Relaxed structures from a DFT study of Ir on Ga's site in InGaZnO4 (P2/m)

They can include metastable forms and reference structures, such as a clean host or a free molecule. Learned potentials proposed many of the starting structures, and made any amorphous part.

A periodic cell (Ga23In24IrO96Zn24, net moment 2 μB), relaxed in DD-r2SCAN (24.7% exact exchange):
168
Lattice="-9.4467 3.2725 -8.5453 -1.9887 -9.8174 8.5453 -7.7065 6.545 8.5453" pbc="T T T"
O -11.392 4.931 -5.375
O -8.553 3.276 -5.272
In -7.58 1.635 -4.28
In -10.423 -0.015 -4.239
In -10.424 3.289 -4.241
O -6.616 -0.003 -3.277
O -12.324 3.273 -3.276
O -9.49 -1.646 -3.146
O -9.478 1.637 -3.141
Zn -12.366 0.016 -1.302
Zn -6.648 0.005 -1.304
Zn -12.364 3.275 -1.3
Zn -6.657 3.275 -1.314
Zn -12.374 6.545 -1.298
Ga -9.493 -1.637 -1.215
Ga -9.492 1.639 -1.217
Ga -3.797 1.662 -1.248
Ga -9.5 4.91 -1.22
Ga -15.227 8.177 -1.223
O -4.685 0.03 -1.062
O -10.404 -3.27 -1.026
O -10.399 0.001 -1.031
O -10.4 3.274 -1.036
O -7.658 -1.635 -0.918
O -13.388 1.646 -0.923
O -7.661 1.64 -0.913
O -13.382 4.905 -0.927
O -3.867 -1.634 0.826
O -9.478 -4.896 0.919
O -9.479 -1.633 0.917
O -9.486 1.641 0.919
O -3.785 1.663 0.923
O -15.187 4.89 0.928
O -9.489 4.907 0.924
O -15.214 8.177 0.925
O -6.748 -3.277 1.022
O -12.472 -3.22 1.024
O -12.465 0.02 1.03
O -6.753 0.006 1.033
O -0.995 0.195 0.973
O -12.46 3.275 1.029
O -6.758 3.274 1.039
O -12.47 6.542 1.028
Ga -7.649 -4.908 1.219
Ga -13.381 -1.6 1.225
Ga -7.643 -1.637 1.217
Ir -1.772 -1.64 1.187
Ga -13.374 1.648 1.229
Ga -7.654 1.638 1.227
Ga -13.362 4.905 1.236
Zn -10.485 -6.531 1.304
Zn -10.503 -3.266 1.296
Zn -4.783 -3.288 1.295
Zn -10.497 0.002 1.299
Zn -4.786 0.018 1.295
Zn -10.5 3.272 1.316
Zn -16.199 6.523 1.307
O -7.65 -4.904 3.148
O -7.647 -1.64 3.146
O -13.382 -1.626 3.155
O -1.865 -1.636 3.204
O -13.377 1.645 3.155
O -7.656 1.637 3.158
O -13.358 4.906 3.167
O -7.662 4.905 3.167
O -13.376 8.174 3.151
O -10.547 -3.273 3.268
O -4.808 -3.265 3.267
O -10.539 -0.004 3.268
O -4.808 -0.002 3.268
O -16.264 3.272 3.275
O -10.541 3.272 3.287
O -4.829 3.276 3.28
O -16.259 6.538 3.276
O -10.544 6.538 3.286
In -6.715 -6.542 4.255
In -9.567 -4.905 4.263
In -3.853 -4.908 4.272
In -12.432 -3.261 4.279
In -6.704 -3.269 4.263
In -15.295 -1.633 4.276
In -9.569 -1.64 4.26
In -3.841 -1.634 4.271
In -12.434 0 4.259
In -6.705 -0.004 4.258
In -15.29 1.637 4.272
In -9.571 1.628 4.279
In -3.854 1.641 4.279
In -12.425 3.272 4.293
In -6.715 3.269 4.28
In -15.284 4.904 4.27
In -9.57 4.906 4.287
In -12.428 6.543 4.29
O -8.601 -6.542 5.26
O -2.883 -6.542 5.27
O -14.322 -3.264 5.275
O -8.595 -3.274 5.259
O -2.878 -3.268 5.269
O -14.322 0.001 5.268
O -8.591 -0.015 5.257
O -14.321 3.272 5.27
O -8.603 3.264 5.284
O -5.783 -8.167 5.37
O -11.479 -4.897 5.393
O -5.769 -4.903 5.378
O -11.486 -1.635 5.382
O -5.762 -1.635 5.383
O -17.206 1.635 5.394
O -11.496 1.619 5.371
O -5.768 1.627 5.386
O -11.465 4.907 5.423
Zn -2.926 -6.514 7.24
Zn -8.642 -3.285 7.231
Zn -14.367 -0.008 7.238
Zn -8.642 -0.036 7.229
Zn -14.352 3.269 7.244
Ga -5.775 -4.897 7.308
Ga -11.492 -1.648 7.312
Ga -5.77 -1.635 7.313
Ga -17.203 1.64 7.323
Ga -11.501 1.609 7.298
Ga -5.764 1.626 7.317
Zn -8.633 3.202 7.252
Zn -8.636 6.609 7.254
Ga -11.495 4.909 7.357
O -6.686 -6.523 7.508
O -12.396 -3.278 7.513
O -6.679 -3.265 7.508
O -18.101 0.003 7.517
O -12.404 -0.021 7.514
O -6.677 -0.003 7.517
O -12.389 3.242 7.482
O -6.662 3.259 7.515
O -3.968 -8.127 7.584
O -9.659 -4.913 7.625
O -3.947 -4.881 7.617
O -9.665 -1.663 7.618
O -15.383 -1.64 7.63
O -15.371 1.634 7.621
O -9.682 1.575 7.581
O -9.603 4.905 7.668
O -5.762 -4.897 9.466
O -11.479 -1.651 9.47
O -5.756 -1.639 9.466
O -11.488 1.612 9.466
O -8.697 3.074 9.514
O -8.741 -3.292 9.581
O -8.743 -0.055 9.578
O -14.467 -0.006 9.576
Ga -3.961 -8.085 9.794
Ga -9.649 -4.917 9.781
Ga -9.653 -1.673 9.78
Ga -15.368 -1.642 9.769
Zn -12.505 -0.02 9.843
Zn -6.776 -0.007 9.846
Ga -9.675 1.539 9.795
Zn -6.788 -6.524 9.85
Zn -12.497 -3.279 9.859
Zn -6.778 -3.267 9.852
O -9.652 -1.651 11.711
O -9.648 1.62 11.715
O -6.821 -3.27 11.824
O -12.528 0 11.816
In -8.706 -3.276 12.83
In -11.565 -1.635 12.826
In -8.701 -0.01 12.826
O -10.596 -3.273 13.832
O -7.764 -4.911 13.939

A periodic cell (Ga23In24IrO96Zn24, charge +2), relaxed in r2SCAN:
168
Lattice="-9.5138 3.2959 -8.5977 -2.0024 -9.8877 8.5977 -7.7605 6.5918 8.5977" pbc="T T T"
O -11.459 4.938 -5.439
O -8.624 3.298 -5.313
In -7.633 1.648 -4.288
In -10.498 -0.023 -4.242
In -10.5 3.317 -4.248
O -6.638 -0.004 -3.283
O -12.417 3.297 -3.293
O -9.556 -1.667 -3.161
O -9.559 1.649 -3.171
Zn -12.459 0.002 -1.297
Zn -6.709 -0.001 -1.307
Zn -12.46 3.296 -1.302
Zn -6.698 3.297 -1.307
Zn -12.458 6.592 -1.309
Ga -9.57 -1.648 -1.212
Ga -9.568 1.646 -1.22
Ga -3.808 1.644 -1.225
Ga -9.567 4.949 -1.224
Ga -15.332 8.235 -1.23
O -10.483 0 -1.052
O -10.486 -3.297 -1.02
O -10.482 3.299 -1.043
O -7.719 -1.647 -0.916
O -4.705 -0.034 -0.948
O -7.716 1.648 -0.925
O -13.48 1.65 -0.936
O -13.483 4.946 -0.921
O -9.557 -4.924 0.933
O -9.564 -1.634 0.922
O -9.563 1.643 0.914
O -3.818 1.666 0.937
O -15.311 4.918 0.93
O -9.555 4.939 0.927
O -15.303 8.234 0.943
O -12.547 -3.262 1.036
O -6.809 -3.288 1.033
O -3.754 -1.641 1.047
O -12.548 0.01 1.022
O -6.81 0.004 1.028
O -12.552 3.289 1.03
O -6.795 3.292 1.027
O -12.554 6.587 1.037
O -1.037 -0.025 1.061
Ga -7.709 -4.944 1.237
Ga -13.469 -1.618 1.241
Ga -7.723 -1.64 1.242
Ir -1.938 -1.649 1.204
Ga -13.466 1.647 1.231
Ga -7.721 1.658 1.227
Ga -13.457 4.934 1.22
Zn -10.477 -6.583 1.333
Zn -4.882 -3.378 1.331
Zn -10.573 -3.275 1.321
Zn -10.584 0.006 1.321
Zn -4.887 0.092 1.333
Zn -10.579 3.292 1.282
Zn -16.23 6.572 1.342
O -7.707 -4.943 3.174
O -13.469 -1.639 3.18
O -7.715 -1.638 3.178
O -1.929 -1.649 3.203
O -13.47 1.637 3.177
O -7.712 1.65 3.171
O -13.472 4.941 3.166
O -7.698 4.941 3.157
O -13.468 8.252 3.172
O -10.617 -3.289 3.294
O -4.854 -3.287 3.285
O -10.626 0.005 3.3
O -4.859 -0.002 3.288
O -16.368 3.286 3.312
O -10.619 3.286 3.266
O -4.853 3.297 3.293
O -16.376 6.583 3.295
O -10.617 6.602 3.265
In -9.629 4.943 4.214
In -6.76 -6.59 4.318
In -9.635 -4.934 4.302
In -3.885 -4.947 4.315
In -12.514 -3.281 4.304
In -6.768 -3.292 4.306
In -15.394 -1.647 4.311
In -9.643 -1.64 4.314
In -3.903 -1.647 4.337
In -12.519 0.004 4.322
In -6.772 0.005 4.314
In -15.394 1.64 4.32
In -9.643 1.649 4.284
In -3.885 1.652 4.31
In -12.522 3.284 4.255
In -6.758 3.296 4.284
In -15.386 4.932 4.319
In -12.522 6.601 4.251
O -8.666 -6.589 5.309
O -2.907 -6.605 5.317
O -14.415 -3.302 5.309
O -8.664 -3.289 5.313
O -2.903 -3.296 5.306
O -14.418 -0.003 5.328
O -8.674 0.021 5.325
O -14.391 3.291 5.327
O -8.675 3.316 5.293
O -5.8 -8.269 5.446
O -11.564 -4.929 5.43
O -5.81 -4.94 5.425
O -11.569 -1.64 5.437
O -5.82 -1.643 5.427
O -17.334 1.625 5.444
O -5.82 1.657 5.432
O -11.553 4.943 5.381
O -11.557 1.68 5.453
Zn -8.684 3.264 7.225
Ga -11.603 4.944 7.24
Zn -8.684 6.619 7.225
Zn -2.942 -6.584 7.297
Zn -8.698 -3.294 7.292
Zn -14.46 0 7.304
Zn -8.699 -0.006 7.301
Zn -14.469 3.297 7.299
Ga -5.811 -4.941 7.37
Ga -5.816 -1.651 7.377
Ga -11.568 -1.643 7.374
Ga -5.817 1.638 7.372
Ga -17.332 1.651 7.377
Ga -11.566 1.655 7.378
O -6.718 -6.599 7.563
O -12.486 -3.291 7.578
O -6.726 -3.298 7.565
O -18.262 -0.004 7.629
O -12.477 0.013 7.579
O -6.73 -0.003 7.57
O -6.747 3.292 7.623
O -3.952 -8.262 7.747
O -9.72 -4.943 7.676
O -3.964 -4.944 7.669
O -15.489 -1.651 7.682
O -9.72 -1.646 7.683
O -15.484 1.649 7.688
O -12.463 3.332 7.66
O -9.752 4.94 7.737
O -9.71 1.671 7.757
O -5.798 -4.94 9.52
O -5.796 -1.656 9.521
O -11.554 -1.647 9.526
O -11.573 1.635 9.547
O -8.787 -3.305 9.631
O -14.556 0.002 9.623
O -8.781 -0.031 9.643
O -8.792 3.317 9.679
Ga -9.706 -4.947 9.806
Ga -15.449 -1.651 9.824
Ga -9.708 -1.676 9.829
Ga -3.993 -8.139 9.85
Zn -6.839 -6.556 9.912
Zn -12.578 -3.298 9.876
Zn -6.817 -3.296 9.913
Zn -12.595 -0.029 9.916
Zn -6.808 -0.024 9.93
Ga -9.746 1.547 9.859
O -9.712 -1.655 11.775
O -9.704 1.645 11.769
O -6.854 -3.3 11.896
O -12.624 0.001 11.896
In -8.757 -3.303 12.883
In -11.642 -1.649 12.88
In -8.758 -0.018 12.915
O -10.677 -3.318 13.891
O -7.83 -4.949 14.038

A periodic cell (Ga23In24IrO96Zn24, charge +1, net moment 1 μB), relaxed in r2SCAN:
168
Lattice="-9.5138 3.2959 -8.5977 -2.0024 -9.8877 8.5977 -7.7605 6.5918 8.5977" pbc="T T T"
O -11.475 4.968 -5.409
O -8.624 3.301 -5.322
In -7.637 1.648 -4.302
In -10.499 3.317 -4.265
In -10.495 -0.027 -4.249
O -6.647 -0.001 -3.286
O -12.411 3.293 -3.292
O -9.552 -1.666 -3.155
O -9.55 1.65 -3.165
Zn -12.455 0.01 -1.303
Zn -6.692 0.001 -1.309
Zn -12.454 3.294 -1.304
Zn -6.703 3.299 -1.319
Zn -12.467 6.596 -1.297
Ga -9.563 -1.647 -1.211
Ga -9.559 1.648 -1.222
Ga -3.819 1.667 -1.242
Ga -9.569 4.948 -1.225
Ga -15.348 8.236 -1.225
O -10.487 -3.291 -1.019
O -10.479 0.001 -1.041
O -4.702 -0.008 -0.992
O -10.478 3.296 -1.036
O -7.71 -1.645 -0.916
O -7.708 1.646 -0.92
O -13.479 1.654 -0.93
O -13.478 4.939 -0.924
O -9.554 -4.926 0.93
O -9.549 -1.637 0.923
O -3.719 -1.606 0.932
O -9.551 1.644 0.918
O -3.818 1.69 0.927
O -15.306 4.915 0.932
O -9.559 4.942 0.927
O -15.339 8.236 0.938
O -6.776 -3.289 1.027
O -12.553 -3.248 1.031
O -12.545 0.016 1.029
O -6.779 0.002 1.03
O -1.073 0.124 1.027
O -12.546 3.292 1.033
O -6.796 3.295 1.032
O -12.562 6.59 1.032
Ga -7.701 -4.937 1.226
Ir -1.835 -1.68 1.191
Ga -13.474 -1.611 1.238
Ga -7.7 -1.643 1.228
Ga -7.704 1.648 1.226
Ga -13.466 1.652 1.233
Ga -13.457 4.935 1.228
Zn -10.554 -6.569 1.307
Zn -10.576 -3.277 1.311
Zn -4.809 -3.323 1.299
Zn -10.575 0.005 1.313
Zn -4.824 0.061 1.311
Zn -10.572 3.29 1.297
Zn -16.282 6.557 1.326
O -7.704 -4.937 3.163
O -1.879 -1.662 3.205
O -13.477 -1.634 3.18
O -7.705 -1.645 3.165
O -13.474 1.646 3.177
O -7.707 1.644 3.169
O -13.463 4.94 3.175
O -7.708 4.938 3.169
O -13.477 8.243 3.165
O -10.624 -3.289 3.288
O -4.836 -3.28 3.266
O -10.623 0.001 3.292
O -4.84 -0.003 3.279
O -16.372 3.289 3.308
O -10.615 3.288 3.28
O -4.858 3.302 3.298
O -16.373 6.58 3.295
O -10.619 6.592 3.279
In -6.765 -6.588 4.296
In -9.636 -4.935 4.287
In -3.882 -4.947 4.302
In -12.521 -3.278 4.314
In -6.754 -3.291 4.287
In -15.402 -1.643 4.313
In -9.638 -1.647 4.298
In -3.877 -1.647 4.311
In -12.522 0.004 4.31
In -6.756 -0.002 4.292
In -15.395 1.644 4.318
In -9.639 1.641 4.293
In -3.882 1.655 4.313
In -12.516 3.289 4.28
In -6.76 3.292 4.292
In -15.387 4.934 4.315
In -9.631 4.94 4.258
In -12.521 6.596 4.275
O -8.669 -6.587 5.297
O -2.909 -6.599 5.315
O -14.425 -3.287 5.323
O -8.657 -3.294 5.299
O -2.901 -3.294 5.307
O -14.423 0.001 5.326
O -8.658 -0.001 5.304
O -14.398 3.294 5.327
O -8.668 3.295 5.301
O -5.824 -8.249 5.421
O -11.561 -4.93 5.43
O -5.807 -4.935 5.411
O -11.568 -1.64 5.431
O -5.804 -1.647 5.416
O -17.331 1.633 5.445
O -5.812 1.645 5.426
O -11.573 1.662 5.435
O -11.544 4.943 5.42
Zn -2.948 -6.566 7.292
Zn -8.7 -3.305 7.278
Zn -14.47 -0.003 7.304
Zn -8.7 -0.033 7.283
Zn -8.685 3.216 7.253
Zn -14.45 3.3 7.302
Ga -11.556 4.952 7.313
Zn -8.701 6.65 7.265
Ga -5.814 -4.932 7.358
Ga -11.573 -1.65 7.371
Ga -5.812 -1.651 7.364
Ga -11.571 1.638 7.367
Ga -5.81 1.631 7.367
Ga -17.331 1.655 7.382
O -6.732 -6.577 7.55
O -12.491 -3.296 7.573
O -6.73 -3.291 7.558
O -18.259 0.005 7.61
O -12.49 -0.002 7.575
O -6.729 -0.008 7.566
O -12.454 3.317 7.632
O -6.732 3.279 7.596
O -3.98 -8.21 7.669
O -9.724 -4.946 7.675
O -3.97 -4.924 7.667
O -9.726 -1.668 7.674
O -15.504 -1.648 7.69
O -9.729 1.608 7.68
O -15.48 1.656 7.685
O -9.675 4.922 7.717
O -5.803 -4.932 9.52
O -11.559 -1.654 9.525
O -5.797 -1.656 9.522
O -11.563 1.625 9.537
O -8.79 -3.315 9.635
O -8.785 -0.059 9.64
O -14.564 -0.002 9.625
O -8.782 3.143 9.634
Ga -9.712 -4.951 9.819
Ga -9.715 -1.689 9.835
Ga -15.48 -1.649 9.822
Ga -3.995 -8.132 9.861
Zn -6.84 -6.554 9.914
Zn -12.586 -3.299 9.893
Zn -6.821 -3.292 9.916
Zn -12.597 -0.024 9.908
Zn -6.813 -0.023 9.924
Ga -9.737 1.528 9.868
O -9.719 -1.664 11.781
O -9.712 1.621 11.792
O -6.862 -3.295 11.899
O -12.623 -0.002 11.888
In -8.765 -3.303 12.897
In -11.647 -1.65 12.896
In -8.761 -0.02 12.919
O -10.678 -3.311 13.908
O -7.832 -4.947 14.038

A periodic cell (Ga23In24IrO96Zn24, net moment 2 μB), relaxed in r2SCAN:
168
Lattice="-9.5138 3.2959 -8.5977 -2.0024 -9.8877 8.5977 -7.7605 6.5918 8.5977" pbc="T T T"
O -11.474 4.966 -5.411
O -8.614 3.299 -5.313
In -10.495 -0.017 -4.261
In -7.634 1.647 -4.308
In -10.495 3.313 -4.264
O -6.662 -0.003 -3.29
O -12.411 3.296 -3.29
O -9.556 -1.66 -3.161
O -9.542 1.648 -3.155
Zn -12.454 0.018 -1.308
Zn -6.693 0.004 -1.308
Ga -3.827 1.675 -1.252
Zn -12.453 3.298 -1.305
Zn -6.706 3.299 -1.32
Zn -12.463 6.592 -1.303
Ga -9.561 -1.649 -1.218
Ga -9.559 1.65 -1.22
Ga -9.568 4.945 -1.224
Ga -15.337 8.235 -1.225
O -4.721 0.028 -1.058
O -10.484 -3.293 -1.025
O -10.478 0.001 -1.032
O -10.479 3.297 -1.037
O -7.709 -1.646 -0.921
O -13.48 1.658 -0.926
O -7.71 1.651 -0.914
O -13.475 4.94 -0.928
O -3.878 -1.646 0.835
O -9.55 -4.935 0.924
O -9.548 -1.645 0.92
O -9.555 1.652 0.922
O -3.82 1.678 0.926
O -15.301 4.928 0.933
O -9.56 4.941 0.927
O -15.322 8.234 0.927
O -6.788 -3.3 1.023
O -12.555 -3.241 1.026
O -12.547 0.021 1.032
O -6.792 0.005 1.035
O -1.007 0.2 0.969
O -12.544 3.299 1.03
O -6.8 3.298 1.04
O -12.553 6.588 1.029
Ga -7.703 -4.943 1.222
Ir -1.76 -1.652 1.198
Ga -13.475 -1.609 1.229
Ga -7.695 -1.649 1.221
Ga -7.705 1.648 1.23
Ga -13.468 1.661 1.233
Ga -13.458 4.94 1.239
Zn -10.567 -6.584 1.307
Zn -10.577 -3.291 1.3
Zn -4.811 -3.307 1.296
Zn -10.57 0.002 1.303
Zn -4.813 0.014 1.297
Zn -10.574 3.295 1.32
Zn -16.321 6.575 1.311
O -7.704 -4.939 3.163
O -7.701 -1.652 3.162
O -13.478 -1.637 3.171
O -1.87 -1.648 3.224
O -7.71 1.648 3.174
O -13.473 1.657 3.172
O -13.453 4.941 3.183
O -7.717 4.94 3.184
O -13.471 8.233 3.167
O -10.621 -3.296 3.28
O -4.84 -3.288 3.278
O -10.614 -0.004 3.281
O -4.84 -0.002 3.279
O -16.378 3.295 3.289
O -10.615 3.295 3.299
O -4.863 3.301 3.294
O -16.374 6.584 3.289
O -10.618 6.584 3.299
In -6.763 -6.588 4.281
In -9.634 -4.94 4.286
In -3.88 -4.943 4.297
In -12.52 -3.284 4.305
In -6.751 -3.292 4.288
In -9.636 -1.652 4.286
In -15.404 -1.644 4.304
In -3.867 -1.645 4.293
In -12.523 0 4.286
In -6.751 -0.004 4.283
In -15.398 1.648 4.3
In -9.638 1.639 4.303
In -3.88 1.653 4.304
In -12.513 3.296 4.318
In -6.763 3.292 4.306
In -15.391 4.939 4.296
In -9.637 4.94 4.312
In -12.515 6.589 4.316
O -8.663 -6.589 5.298
O -2.903 -6.588 5.308
O -14.423 -3.287 5.315
O -8.656 -3.298 5.297
O -2.898 -3.29 5.308
O -14.423 0.002 5.308
O -8.651 -0.015 5.295
O -14.421 3.296 5.311
O -8.664 3.285 5.321
O -5.824 -8.226 5.406
O -11.558 -4.931 5.429
O -5.808 -4.938 5.413
O -11.566 -1.646 5.418
O -5.8 -1.646 5.417
O -17.327 1.647 5.431
O -11.577 1.631 5.407
O -5.808 1.639 5.422
O -11.544 4.942 5.46
Zn -2.947 -6.558 7.286
Zn -8.703 -3.31 7.277
Zn -14.471 -0.008 7.287
Zn -8.704 -0.039 7.275
Ga -11.584 1.62 7.347
Zn -8.696 3.22 7.296
Zn -14.452 3.293 7.293
Zn -8.699 6.662 7.299
Ga -5.817 -4.93 7.356
Ga -11.575 -1.66 7.36
Ga -5.812 -1.646 7.361
Ga -5.806 1.638 7.367
Ga -17.327 1.651 7.373
Ga -11.568 4.944 7.405
O -12.478 3.266 7.539
O -3.995 -8.18 7.634
O -6.739 -6.568 7.558
O -12.49 -3.302 7.564
O -6.732 -3.287 7.559
O -18.236 0.003 7.571
O -12.498 -0.023 7.565
O -6.73 -0.003 7.569
O -9.749 1.582 7.631
O -6.716 3.282 7.568
O -9.725 -4.948 7.675
O -3.972 -4.913 7.666
O -15.49 -1.652 7.678
O -9.73 -1.676 7.668
O -15.478 1.647 7.672
O -9.657 4.94 7.712
O -5.806 -4.931 9.52
O -11.563 -1.663 9.525
O -5.8 -1.65 9.521
O -11.575 1.622 9.522
O -8.796 -3.316 9.635
O -8.798 -0.057 9.632
O -14.564 -0.006 9.628
O -8.761 3.092 9.564
Ga -3.993 -8.138 9.85
Ga -9.716 -4.952 9.837
Ga -15.475 -1.654 9.825
Ga -9.72 -1.687 9.835
Zn -6.837 -6.567 9.909
Zn -12.585 -3.303 9.916
Zn -6.825 -3.289 9.91
Zn -12.595 -0.023 9.901
Zn -6.823 -0.006 9.904
Ga -9.748 1.544 9.851
O -9.721 -1.663 11.779
O -9.716 1.631 11.784
O -6.869 -3.294 11.891
O -12.616 -0.001 11.881
In -8.768 -3.3 12.909
In -11.647 -1.647 12.904
In -8.763 -0.011 12.904
O -10.671 -3.296 13.922
O -7.82 -4.946 14.029
